Relaxed surfaces of Hg3Hf5N3 (P3m1)

Miller indices refer to the conventional cell with roughly a = 3.2 Å, c = 19.5 Å. A slab's termination, or an adsorbate's site, needn't be the most stable one. Unless it was free, the lattice is the bulk crystal's, which may come from another functional.

A (0001) slab (5 Hf, 3 Hg and 3 N atoms), relaxed in r2SCAN with the first 5 atoms held:
11
Lattice="3.2579 0 0 -1.629 2.8214 0 0 0 31.843" pbc="T T F"
Hf 0 0 12.339
N 0 1.881 13.64
Hf 1.629 0.94 14.858
Hg 0 0 17.224
Hf 0 1.881 19.592
Hg 0 0 7.493
Hf 0 1.881 9.816
N 1.629 0.94 11.043
N 1.629 0.94 20.799
Hf 0 0 22.033
Hg 0 1.881 24.371
